Relaxed structures from a DFT study of the bcc Mo(001) / Al-terminated CsCl-type RuAl(001) junction

They can include metastable forms and reference structures, such as a clean host or a free molecule. Learned potentials proposed many of the starting structures, and made any amorphous part.

The stack (Al8Mo14Ru6), relaxed in r2SCAN under constraints:
28
Lattice="4.3373 0 0 0 4.3373 0 0 0 33" pbc="T T F"
Mo 2.169 0 6.5
Mo 0 2.169 6.5
Mo 0 0 8.106
Mo 2.169 2.169 8.106
Mo 2.169 0 9.711
Mo 0 2.169 9.711
Mo 0 0 11.337
Mo 2.169 2.169 11.337
Mo 2.169 0 12.918
Mo 0 2.169 12.918
Mo 0 0 14.539
Mo 2.169 2.169 14.539
Mo 2.169 0 16.038
Mo 0 2.169 16.038
Al 0 0 17.755
Al 2.169 2.169 17.755
Ru 2.169 0 19.12
Ru 0 2.168 19.12
Al 0 0 20.619
Al 2.169 2.168 20.619
Ru 2.169 0 22.077
Ru 0 2.168 22.077
Al 0 0 23.533
Al 2.169 2.168 23.533
Ru 2.169 0 24.99
Ru 0 2.168 24.99
Al 0 0 26.446
Al 2.169 2.168 26.446

One of the parted halves (Mo14), relaxed in r2SCAN with the first 6 atoms held:
14
Lattice="4.3373 0 0 0 4.3373 0 0 0 33" pbc="T T F"
Mo 2.169 0 6.5
Mo 0 2.169 6.5
Mo 0 0 8.106
Mo 2.169 2.169 8.106
Mo 2.169 0 9.711
Mo 0 2.169 9.711
Mo 2.168 2.169 11.318
Mo 4.337 4.337 11.318
Mo 2.168 0.002 12.924
Mo 4.337 2.167 12.924
Mo 2.168 2.184 14.532
Mo 4.336 4.323 14.533
Mo 2.164 0.221 16.036
Mo 0.001 1.948 16.038

One of the parted halves (Al8Ru6), relaxed in r2SCAN with the first 6 atoms held:
14
Lattice="4.3373 0 0 0 4.3373 0 0 0 33" pbc="T T F"
Al 0 0 23.533
Al 2.169 2.168 23.533
Ru 2.169 0 24.99
Ru 0 2.168 24.99
Al 0 0 26.446
Al 2.169 2.168 26.446
Al 0.002 0.002 17.926
Al 2.17 2.172 17.926
Ru 2.17 0.003 19.092
Ru 0.001 2.171 19.092
Al 0.001 0.002 20.667
Al 2.17 2.17 20.667
Ru 2.17 0.001 22.08
Ru 0.001 2.17 22.08
